Relaxed structures from a DFT study of Ag on Si's site in Si (Fd-3m)

They can include metastable forms and reference structures, such as a clean host or a free molecule. Learned potentials proposed many of the starting structures, and made any amorphous part.

A periodic cell (AgSi255, charge -2, net moment 1 μB), relaxed in DD-r2SCAN (8.5% exact exchange):
256
Lattice="-10.8755 10.8755 10.8755 10.8755 -10.8755 10.8755 10.8755 10.8755 -10.8755" pbc="T T T"
Si 9.521 9.521 -9.519
Si 8.158 10.878 -8.158
Si 6.802 9.517 -6.799
Si 6.794 14.953 -6.796
Si 8.188 8.154 -5.469
Si 5.444 5.438 -5.439
Si 8.153 13.592 -5.434
Si 5.431 16.305 -5.428
Si 9.518 4.078 -4.079
Si 14.951 4.082 -4.073
Si 6.837 6.804 -4.118
Si 12.235 6.795 -4.083
Si 4.08 9.512 -4.071
Si 9.518 9.517 -4.083
Si 6.794 12.228 -4.076
Si 4.076 14.938 -4.071
Si 5.485 8.14 -2.767
Si 5.438 2.735 -2.719
Si 10.877 2.717 -2.719
Si 16.313 2.72 -2.716
Si 8.158 5.438 -2.725
Si 13.594 5.442 -2.716
Si 2.756 5.471 -2.715
Si 10.875 8.154 -2.723
Si 8.155 10.869 -2.714
Si 5.422 13.564 -2.703
Si 2.717 16.302 -2.714
Si 4.076 1.378 -1.357
Si 9.521 1.356 -1.357
Si 14.953 1.358 -1.36
Si 12.234 4.08 -1.359
Si 4.136 6.843 -1.42
Si 9.514 6.799 -1.361
Si 6.789 9.512 -1.361
Si 12.234 9.513 -1.359
Si 1.361 14.935 -1.357
Si 6.79 14.938 -1.358
Si 4.071 17.666 -1.352
Si 1.37 4.13 -1.348
Si 6.803 4.084 -1.349
Si 4.067 12.183 -1.348
Si 0.004 0.012 0.002
Si 5.433 0.012 -0.001
Si 2.718 2.747 0
Si 8.164 2.717 -0.006
Si 13.594 2.719 0
Si 19.023 2.716 0.006
Si 10.874 5.44 0
Si 0.003 5.47 0.038
Si 5.432 5.472 -0.038
Ag 2.719 8.157 0.002
Si 8.153 8.157 0
Si 5.434 10.843 0.039
Si 10.874 10.873 0.001
Si 2.718 13.566 0
Si 0.004 16.302 -0.001
Si 5.433 16.302 0.002
Si 4.066 4.131 1.349
Si 1.37 12.183 1.349
Si 6.804 12.231 1.35
Si 4.071 -1.353 1.353
Si 9.51 -1.357 1.359
Si 1.361 1.378 1.358
Si 6.79 1.375 1.358
Si 12.235 1.358 1.36
Si 17.667 1.355 1.357
Si 9.516 4.079 1.36
Si 14.954 4.08 1.359
Si 1.298 6.842 1.419
Si 6.789 6.802 1.362
Si 12.234 6.8 1.36
Si -1.353 9.511 1.362
Si 4.138 9.472 1.419
Si 9.514 9.515 1.361
Si -1.353 14.938 1.358
Si 4.076 14.935 1.358
Si 1.366 17.666 1.353
Si 10.871 -2.717 2.719
Si 16.317 -2.721 2.719
Si 2.717 0.012 2.715
Si 8.147 0.008 2.713
Si 13.593 -0.002 2.72
Si -0.002 2.735 2.72
Si 5.422 2.749 2.704
Si 10.874 2.72 2.717
Si 16.31 2.717 2.72
Si -2.721 5.438 2.725
Si 8.154 5.444 2.714
Si 13.593 5.442 2.716
Si 2.68 5.471 2.715
Si 10.875 8.159 2.723
Si 2.757 10.842 2.715
Si 8.158 10.875 2.726
Si 0.015 13.564 2.704
Si 5.438 13.578 2.72
Si -2.71 16.305 2.713
Si 2.72 16.302 2.715
Si 0.014 19.033 2.704
Si -0.049 8.139 2.767
Si 5.485 8.175 2.767
Si 14.955 -4.077 4.08
Si 1.362 -1.355 4.073
Si 6.774 -1.358 4.056
Si 12.233 -1.361 4.08
Si -1.357 1.366 4.076
Si 4.076 1.375 4.072
Si 9.514 1.36 4.076
Si 14.954 1.358 4.078
Si 1.369 4.083 4.086
Si 6.794 4.085 4.076
Si 12.237 4.082 4.073
Si -1.401 6.804 4.119
Si 4.08 6.802 4.071
Si 9.518 6.796 4.083
Si 14.953 6.795 4.084
Si -4.081 9.517 4.083
Si 1.357 9.511 4.071
Si 6.837 9.509 4.119
Si -1.358 12.228 4.076
Si 4.068 12.23 4.086
Si 1.36 14.938 4.072
Si 6.794 14.947 4.076
Si -4.078 14.953 4.076
Si -1.338 17.671 4.056
Si 4.075 17.668 4.073
Si 10.88 -5.431 5.439
Si 2.718 -2.719 5.433
Si 8.124 -2.716 5.406
Si 13.594 -2.719 5.441
Si 0.001 0.003 5.436
Si 5.431 0.008 5.428
Si 10.869 0 5.436
Si 16.308 -0.007 5.439
Si 2.712 2.717 5.446
Si 8.153 2.721 5.434
Si 13.588 2.721 5.43
Si -0.007 5.438 5.44
Si 5.432 5.445 5.436
Si 10.876 5.435 5.44
Si 2.718 8.157 5.435
Si -5.44 10.878 5.44
Si 0.005 10.869 5.436
Si 5.444 10.875 5.44
Si -2.716 13.592 5.434
Si 2.724 13.596 5.446
Si 0.005 16.305 5.428
Si 5.436 16.311 5.436
Si -2.751 8.154 5.47
Si 8.188 8.159 5.47
Si 9.518 -6.79 6.8
Si 6.794 -4.08 6.793
Si 12.232 -4.074 6.804
Si 4.077 -1.357 6.792
Si 9.475 -1.366 6.757
Si 1.361 1.355 6.803
Si 6.794 1.36 6.796
Si 12.245 1.354 6.791
Si -1.361 4.078 6.8
Si 4.078 4.079 6.798
Si 9.519 4.071 6.801
Si -4.101 6.795 6.82
Si 1.357 6.799 6.796
Si 6.801 6.796 6.8
Si 12.237 6.792 6.803
Si -6.801 9.521 6.803
Si -1.365 9.517 6.8
Si 4.079 9.515 6.795
Si 9.538 9.518 6.82
Si -4.082 12.242 6.8
Si 1.358 12.234 6.798
Si 6.798 12.235 6.8
Si 10.827 -2.702 8.109
Si 10.89 -8.127 8.172
Si 8.157 -5.431 8.162
Si 5.437 -2.717 8.153
Si 2.718 -0.004 8.16
Si 8.155 0 8.151
Si 13.556 -0.034 8.161
Si -0.001 2.717 8.159
Si 5.435 2.72 8.156
Si 10.874 2.702 8.156
Si -2.729 5.43 8.163
Si 2.718 5.44 8.156
Si 8.158 5.435 8.158
Si -5.453 8.157 8.172
Si -0.004 8.154 8.157
Si 5.441 8.159 8.157
Si 10.89 8.156 8.172
Si -8.156 10.887 8.161
Si -2.721 10.878 8.158
Si 2.719 10.873 8.156
Si 8.166 10.883 8.163
Si 9.522 -9.5 9.518
Si 6.796 -6.796 9.516
Si 4.079 -4.075 9.516
Si 9.523 -4.074 9.514
Si 6.799 -1.361 9.515
Si 12.175 -1.406 9.456
Si -1.36 1.358 9.516
Si 4.078 1.358 9.517
Si 9.509 1.354 9.526
Si 1.36 4.08 9.516
Si 6.792 4.082 9.519
Si -1.365 6.795 9.517
Si 4.078 6.8 9.515
Si 9.521 6.792 9.519
Si -9.51 9.523 9.523
Si -4.084 9.521 9.519
Si 1.359 9.513 9.515
Si 6.802 9.518 9.517
Si 10.88 -0.034 10.838
Si 5.438 -5.436 10.876
Si 2.718 -2.719 10.876
Si 8.159 -2.719 10.876
Si 5.438 -0.002 10.875
Si -2.711 2.721 10.882
Si 2.718 2.719 10.876
Si 8.149 2.72 10.87
Si 0.002 5.442 10.876
Si 5.435 5.442 10.875
Si -8.157 8.157 10.876
Si -2.725 8.157 10.876
Si 2.718 8.157 10.876
Si 8.161 8.157 10.876
Si 0.002 10.871 10.875
Si 5.434 10.871 10.876
Si 9.508 -6.793 12.225
Si 6.799 -4.077 12.237
Si 4.079 -1.363 12.235
Si 1.359 1.358 12.234
Si 6.797 1.358 12.236
Si -1.354 4.082 12.233
Si 4.077 4.08 12.236
Si -4.084 6.792 12.232
Si 1.359 6.8 12.236
Si 6.802 6.795 12.235
Si 4.078 9.513 12.236
Si 5.437 -2.721 13.599
Si 2.719 -0.004 13.592
Si 8.158 -0.007 13.589
Si 0.002 2.72 13.595
Si 5.438 2.717 13.592
Si -2.721 5.435 13.593
Si 2.719 5.44 13.596
Si -5.453 8.156 13.58
Si 4.075 1.355 14.949
Si 1.359 -1.357 14.959
Si -1.357 1.36 14.955
Si 1.358 4.079 14.954
Si -1.365 6.796 14.952
Si 2.718 -2.719 16.319
Si 0.005 0.008 16.323
Si -2.716 2.721 16.317
Si 2.724 2.717 16.305
Si 1.36 1.375 17.68
Si 4.068 4.083 17.666

A periodic cell (AgSi255, charge +1, net moment 2 μB), relaxed in r2SCAN:
256
Lattice="-10.8885 10.8885 10.8885 10.8885 -10.8885 10.8885 10.8885 10.8885 -10.8885" pbc="T T T"
Si 10.853 8.175 -8.158
Si 8.135 8.136 -5.449
Si 6.781 6.78 -4.077
Si 12.243 6.789 -4.073
Si 6.807 12.241 -4.091
Si 4.084 14.97 -4.082
Si 9.471 9.41 -4.027
Si 10.888 2.719 -2.721
Si 8.164 5.439 -2.72
Si 13.614 5.437 -2.716
Si 10.893 8.136 -2.691
Si 5.44 8.165 -2.723
Si 2.721 10.89 -2.721
Si 8.17 10.888 -2.726
Si 5.447 13.609 -2.724
Si 2.721 16.334 -2.72
Si 9.527 1.359 -1.36
Si 6.803 4.079 -1.359
Si 12.248 4.078 -1.357
Si 4.08 6.804 -1.36
Si 1.36 9.529 -1.361
Si 6.803 9.519 -1.359
Si 4.084 12.25 -1.362
Si 1.363 14.975 -1.357
Si 9.521 6.781 -1.337
Si 5.44 0.008 0.004
Si 10.888 -0.001 0
Si 2.726 2.728 -0.007
Si 8.168 2.721 0
Si 13.61 2.719 0.001
Si 5.445 5.446 -0.001
Si 10.892 5.429 0.015
Si 2.722 8.168 -0.001
Si 8.167 8.165 0.004
Si 0 10.888 0
Si 5.443 10.892 0.001
Si 2.721 13.612 0.002
Si 1.355 1.371 1.345
Si 17.669 1.367 1.336
Si 4.079 -1.363 1.365
Si 9.528 -1.362 1.361
Si 14.968 -1.361 1.36
Si 6.808 1.362 1.362
Si 12.248 1.359 1.362
Si 4.083 4.085 1.361
Si 9.526 4.074 1.37
Si 14.968 4.084 1.36
Si 1.361 6.808 1.36
Si 6.803 6.804 1.364
Si 12.249 6.804 1.364
Si -1.36 9.528 1.362
Si 4.083 9.526 1.361
Si 9.526 9.527 1.365
Si 1.361 12.248 1.361
Si 6.806 12.25 1.36
Si -1.362 14.968 1.362
Si 4.082 14.974 1.362
Si 1.362 17.698 1.365
Si 5.44 -2.714 2.73
Si 10.887 -2.723 2.722
Si 2.713 0.035 2.731
Si 8.169 0 2.722
Si 13.609 -0.001 2.722
Si 19.023 -0.005 2.692
Si 5.451 2.728 2.718
Si 10.89 2.717 2.727
Si 16.328 2.721 2.721
Si 0.005 2.753 2.692
Si -2.721 5.448 2.721
Si 2.724 5.448 2.72
Si 8.169 5.445 2.723
Si 13.61 5.443 2.724
Si 0 8.168 2.722
Si 5.445 8.168 2.722
Si 10.889 8.166 2.724
Si -2.718 10.886 2.727
Si 2.722 10.889 2.722
Si 8.164 10.89 2.723
Si 0 13.608 2.722
Si 5.442 13.612 2.723
Si 2.714 16.336 2.73
Si 1.402 -1.403 4.041
Si -1.418 1.417 3.966
Si 4.079 -4.079 4.082
Si 9.528 -4.084 4.083
Si 14.968 -4.084 4.083
Si 6.81 -1.359 4.085
Si 12.25 -1.361 4.084
Si 17.686 -1.361 4.083
Si 4.099 1.371 4.089
Si 9.528 1.359 4.086
Si 14.968 1.362 4.083
Si 1.361 4.09 4.083
Si 6.81 4.087 4.085
Si 12.249 4.083 4.085
Si -1.362 6.809 4.083
Si 4.084 6.808 4.083
Si 9.529 6.806 4.084
Si -4.083 9.528 4.085
Si 1.36 9.527 4.083
Si 6.805 9.529 4.084
Si -1.36 12.249 4.086
Si 4.083 12.248 4.083
Si 1.359 14.966 4.085
Si -1.372 17.678 4.089
Si 10.888 -5.444 5.444
Si 8.169 -2.723 5.444
Si 13.609 -2.723 5.444
Si 5.452 0.002 5.447
Si 10.889 0.001 5.446
Si 16.326 -0.002 5.443
Si -2.718 2.718 5.444
Si 8.169 2.723 5.444
Si 13.609 2.723 5.446
Si 2.752 2.753 5.439
Si -5.445 5.445 5.448
Si 10.889 5.444 5.444
Si 0.001 5.45 5.442
Si 5.459 5.459 5.441
Si -2.724 8.167 5.446
Si 2.722 8.168 5.444
Si 8.171 8.171 5.442
Si -5.445 10.888 5.444
Si -0.002 10.888 5.446
Si 5.444 10.888 5.444
Si -2.724 13.608 5.444
Si 2.722 13.608 5.444
Si -0.003 16.324 5.447
Si 5.44 -5.441 5.453
Si 2.713 -2.714 5.479
Ag -0.046 0.045 5.489
Si 9.527 -6.804 6.804
Si 6.808 -4.082 6.806
Si 12.248 -4.083 6.804
Si 4.099 -1.355 6.816
Si 9.528 -1.359 6.804
Si 14.968 -1.361 6.806
Si 6.811 1.364 6.809
Si 12.25 1.364 6.808
Si -1.353 4.08 6.797
Si 4.107 4.107 6.811
Si 9.529 4.084 6.805
Si -4.083 6.804 6.806
Si 1.361 6.809 6.806
Si 6.814 6.814 6.807
Si 12.25 6.805 6.804
Si -6.805 9.527 6.804
Si -1.364 9.526 6.808
Si 4.082 9.528 6.804
Si 9.528 9.53 6.805
Si -4.085 12.248 6.805
Si 1.358 12.249 6.804
Si 6.804 12.249 6.804
Si -1.365 14.966 6.809
Si 4.082 14.968 6.806
Si 1.477 1.417 6.862
Si 10.888 -8.165 8.164
Si 8.168 -5.445 8.166
Si 13.61 -5.443 8.163
Si 5.451 -2.726 8.173
Si 10.89 -2.717 8.162
Si 2.752 -0.005 8.198
Si 8.169 0 8.168
Si 0 2.718 8.162
Si 5.449 2.724 8.168
Si 10.887 2.725 8.17
Si -2.721 5.441 8.165
Si 2.723 5.448 8.165
Si 8.167 5.444 8.164
Si -5.446 8.167 8.168
Si -0.002 8.167 8.168
Si 5.443 8.167 8.163
Si 10.888 8.166 8.164
Si -2.726 10.89 8.17
Si 2.717 10.886 8.162
Si 8.165 10.888 8.164
Si -5.445 13.61 8.164
Si 5.444 13.608 8.166
Si 6.803 -6.803 9.523
Si 12.248 -6.802 9.523
Si 4.083 -4.083 9.529
Si 9.526 -4.074 9.519
Si 1.361 -1.361 9.535
Si 6.81 -1.36 9.531
Si -1.354 1.353 9.525
Si 9.529 1.361 9.529
Si -4.081 4.081 9.525
Si 1.369 4.085 9.53
Si 6.809 4.085 9.53
Si -6.807 6.806 9.53
Si -1.362 6.804 9.526
Si 4.084 6.808 9.529
Si 9.526 6.806 9.524
Si -4.087 9.525 9.531
Si 1.359 9.527 9.527
Si 6.801 9.529 9.523
Si -6.807 12.25 9.524
Si 4.074 12.251 9.519
Si 4.107 1.367 9.552
Si 8.164 -8.165 10.884
Si 5.445 -5.445 10.89
Si 10.892 -5.429 10.874
Si 2.724 -2.724 10.893
Si 8.169 -2.722 10.89
Si 0.001 -0.002 10.895
Si 5.459 -0.004 10.904
Si -2.721 2.72 10.885
Si 2.723 2.721 10.893
Si 8.167 2.72 10.888
Si -5.446 5.446 10.89
Si -0.004 5.445 10.889
Si 5.442 5.443 10.888
Si 10.88 5.448 10.892
Si -8.174 8.174 10.892
Si -2.724 8.167 10.89
Si 2.719 8.166 10.888
Si 8.159 8.162 10.881
Si 5.429 10.884 10.874
Si 9.521 -6.781 12.225
Si 6.803 -4.08 12.249
Si -1.362 4.082 12.248
Si 1.362 6.805 12.249
Si 6.803 6.805 12.249
Si 9.517 9.533 12.234
Si 4.084 -1.361 12.253
Si 1.361 1.362 12.253
Si 6.814 1.362 12.259
Si 4.084 4.084 12.253
Si -4.086 6.806 12.251
Si 5.444 -2.722 13.613
Si 2.722 -0.001 13.612
Si -0.002 2.723 13.612
Si 5.443 2.719 13.611
Si -2.725 5.446 13.611
Si 2.719 5.443 13.611
Si 8.16 5.436 13.607
Si 5.44 8.164 13.609
Si 6.803 -6.803 14.963
Si 4.083 -4.084 14.97
Si 1.36 -1.361 14.971
Si -1.364 1.364 14.971
Si 4.082 1.359 14.973
Si -4.087 4.087 14.969
Si 1.359 4.083 14.972
Si 6.801 4.078 14.973
Si 2.722 -2.723 16.334
Si -0.002 0.001 16.332
Si -2.726 2.725 16.334
Si 2.717 2.717 16.331
Si 5.429 5.429 16.329
Si 1.358 1.359 17.693
Si 4.074 4.074 17.695
Si 2.722 0 19.052
Si 1.358 -1.359 20.411
Si -1.365 1.364 20.41
Si -0.003 0.002 21.769

A periodic cell (AgSi255, charge -1), relaxed in r2SCAN:
256
Lattice="-10.8885 10.8885 10.8885 10.8885 -10.8885 10.8885 10.8885 10.8885 -10.8885" pbc="T T T"
Si 10.884 8.165 -8.166
Si 12.245 9.529 -6.807
Si 9.516 12.254 -6.808
Si 8.152 13.622 -5.453
Si 8.159 8.159 -5.45
Si 10.879 10.891 -5.45
Si 9.533 4.085 -4.079
Si 14.968 4.088 -4.08
Si 6.8 6.793 -4.088
Si 12.248 6.806 -4.089
Si 9.516 9.525 -4.093
Si 6.775 12.254 -4.113
Si 8.122 10.887 -2.766
Si 5.453 2.718 -2.712
Si 10.897 2.733 -2.708
Si 16.326 2.73 -2.715
Si 2.725 5.432 -2.723
Si 8.168 5.445 -2.719
Si 13.614 5.457 -2.721
Si 5.438 8.159 -2.729
Si 10.886 8.168 -2.733
Si 5.435 13.622 -2.736
Si 4.086 1.359 -1.354
Si 14.966 1.368 -1.352
Si 20.405 1.363 -1.35
Si 1.36 4.082 -1.355
Si 6.808 4.085 -1.354
Si 4.08 6.8 -1.363
Si 9.526 6.814 -1.361
Si 6.794 9.525 -1.371
Si 12.24 9.531 -1.376
Si 9.466 12.249 -1.422
Si 4.08 12.254 -1.371
Si 1.363 14.977 -1.363
Si 6.798 14.973 -1.365
Si 1.357 20.418 -1.354
Si 9.557 1.366 -1.331
Si 12.252 4.107 -1.349
Si 10.8 10.882 -0.087
Si 5.452 0.002 0.006
Si 10.907 -0.001 0.02
Si 16.313 0.001 0.02
Si 21.768 -0.002 0.006
Si 2.721 2.719 0.004
Si 8.18 2.733 0.009
Si 13.611 2.738 0.007
Si 0.002 5.445 0.002
Si 5.442 5.443 0.002
Si 10.905 5.486 0.017
Si 2.722 8.165 -0.003
Si 8.155 8.168 -0.002
Si 5.438 10.891 -0.008
Si 2.721 13.611 -0.003
Si 8.156 13.607 -0.009
Si 0.001 16.334 0.003
Si 5.441 16.332 0.002
Si 4.087 -1.359 1.363
Si 9.536 -1.368 1.366
Si 14.962 -1.37 1.37
Si 20.405 -1.366 1.364
Si 1.356 1.359 1.363
Si 6.815 1.366 1.364
Si 12.258 1.37 1.37
Si 17.684 1.368 1.366
Si -1.364 4.088 1.364
Si 4.082 4.081 1.363
Si 9.538 4.107 1.364
Si 14.968 4.109 1.364
Si 1.362 6.807 1.362
Si 6.799 6.806 1.361
Si 12.264 6.873 1.376
Si -1.355 9.529 1.358
Si 4.081 9.529 1.357
Si 9.512 9.531 1.352
Si 1.362 12.248 1.357
Si 6.798 12.248 1.358
Si -1.356 14.971 1.361
Si 4.081 14.97 1.362
Si 1.361 17.696 1.363
Si 5.447 -2.723 2.722
Si 2.722 0 2.722
Si 8.175 0 2.722
Si 13.61 0 2.722
Si 19.045 0 2.722
Si -0.004 2.723 2.722
Si 5.447 2.723 2.723
Si 10.895 2.738 2.723
Si 16.325 2.738 2.721
Si 2.722 5.444 2.722
Si 8.166 5.457 2.726
Si 13.61 5.482 2.722
Si 0.003 8.169 2.723
Si 5.44 8.169 2.722
Si -2.713 10.888 2.722
Si 2.722 10.888 2.722
Si 8.156 10.888 2.722
Si 0.003 13.608 2.722
Si 5.44 13.608 2.723
Si -2.723 16.32 2.726
Si 2.722 16.333 2.722
Si 10.896 8.23 2.751
Si 4.082 -4.081 4.082
Si 6.815 -1.366 4.08
Si 12.258 -1.37 4.075
Si 17.684 -1.368 4.078
Si 4.087 1.359 4.082
Si 9.536 1.368 4.078
Si 14.962 1.37 4.075
Si 1.361 4.081 4.082
Si 6.807 4.088 4.081
Si 12.252 4.108 4.08
Si -1.356 6.806 4.084
Si 4.081 6.807 4.083
Si 9.528 6.83 4.079
Si -4.069 9.531 4.093
Si 1.362 9.529 4.087
Si 6.798 9.529 4.087
Si -1.355 12.248 4.087
Si 4.081 12.248 4.087
Si 9.512 12.246 4.093
Si 1.362 14.97 4.083
Si 6.799 14.971 4.084
Si -1.364 17.689 4.081
Si 5.442 -5.443 5.442
Si 2.721 -2.719 5.441
Si 8.18 -2.733 5.436
Si 13.611 -2.738 5.438
Si 5.452 -0.002 5.439
Si 10.907 0.001 5.425
Si 16.313 -0.001 5.425
Si 2.722 2.719 5.441
Si 8.173 2.73 5.439
Si 13.609 2.738 5.438
Si 0.001 5.443 5.442
Si 5.441 5.445 5.443
Si 10.89 5.469 5.443
Si -2.712 8.168 5.447
Si 2.721 8.165 5.448
Si 2.722 13.611 5.448
Si 8.155 13.609 5.447
Si 0.002 16.332 5.443
Si 8.156 8.17 5.454
Si -5.357 10.882 5.532
Si 0.005 10.891 5.453
Si 5.438 10.886 5.453
Si 10.8 10.894 5.532
Si -2.713 13.607 5.454
Si 6.808 -4.085 6.799
Si 12.252 -4.107 6.794
Si 4.086 -1.359 6.799
Si 9.557 -1.366 6.776
Si 14.966 -1.368 6.796
Si 1.357 1.359 6.799
Si 6.815 1.363 6.795
Si 12.254 1.368 6.796
Si -1.365 4.085 6.799
Si 4.083 4.082 6.799
Si 9.532 4.095 6.801
Si 14.968 4.107 6.794
Si -4.083 6.814 6.806
Si 1.363 6.8 6.808
Si 6.798 6.804 6.809
Si 12.254 6.83 6.805
Si -6.797 9.531 6.821
Si -1.351 9.525 6.816
Si 4.08 9.523 6.816
Si 1.363 12.254 6.816
Si 6.794 12.252 6.816
Si 9.466 9.528 6.866
Si -4.023 12.249 6.866
Si 8.21 0.002 8.123
Si 10.886 -8.168 8.178
Si 8.168 -5.445 8.164
Si 5.453 -2.718 8.157
Si 10.897 -2.733 8.153
Si 2.722 0 8.157
Si 13.61 0 8.157
Si -0.01 2.718 8.157
Si 5.446 2.721 8.156
Si 10.894 2.73 8.16
Si -2.725 5.445 8.164
Si 2.718 5.432 8.167
Si 8.163 5.444 8.169
Si 13.606 5.457 8.166
Si -5.443 8.168 8.178
Si 0.005 8.159 8.174
Si 5.435 8.155 8.181
Si 10.879 8.17 8.176
Si -8.167 10.888 8.177
Si -2.679 10.887 8.21
Si 2.722 10.888 8.176
Si 8.122 10.89 8.21
Si 6.8 -6.793 9.533
Si 4.078 -4.059 9.529
Si 9.533 -4.085 9.524
Si 6.865 -1.361 9.467
Si 12.252 -1.366 9.517
Si 4.092 1.357 9.513
Si 9.537 1.363 9.517
Si 1.365 4.059 9.528
Si 6.805 4.075 9.527
Si -6.805 6.806 9.534
Si -1.357 6.793 9.533
Si 4.079 6.781 9.539
Si 9.523 6.804 9.534
Si -4.073 9.525 9.538
Si 1.366 9.521 9.537
Si 6.775 9.522 9.558
Si 5.531 0.006 10.801
Si 8.159 -8.159 10.895
Si 5.442 -5.419 10.89
Si 2.75 -2.659 10.897
Si 8.175 -2.718 10.88
Si 10.894 -0.002 10.88
Si 2.693 2.659 10.897
Si 8.177 2.721 10.886
Si 0.001 5.419 10.89
Si 5.427 5.403 10.905
Si -8.167 8.169 10.892
Si -2.716 8.159 10.895
Si 2.721 8.15 10.895
Si 8.152 8.155 10.898
Si 4.177 -1.263 12.155
Si 1.266 1.264 12.155
Si 6.82 1.357 12.241
Si 6.804 -4.059 12.255
Si 4.068 4.016 12.265
Si -1.361 4.059 12.255
Si -4.081 6.8 12.253
Si 1.363 6.78 12.253
Si 6.793 6.781 12.253
Si 8.165 -5.432 13.607
Si 5.435 -2.659 13.582
Ag 2.721 0 13.611
Si 0.008 2.659 13.582
Si 5.435 2.659 13.64
Si -2.722 5.432 13.607
Si 2.722 5.407 13.611
Si 0.006 8.15 13.61
Si 5.437 8.15 13.612
Si 6.793 -6.781 14.969
Si 4.068 -4.016 14.957
Si 1.375 4.015 14.957
Si 6.804 4.059 14.967
Si -1.35 6.781 14.969
Si 4.08 6.78 14.969
Si 1.266 -1.264 15.067
Si 4.178 1.264 15.067
Si 5.427 -5.403 16.316
Si 2.693 -2.659 16.325
Si 2.75 2.659 16.324
Si 0.016 5.403 16.316
Si 5.442 5.419 16.331
Si 1.351 1.357 17.709
Si -1.362 4.075 17.694
Si 4.078 4.059 17.693
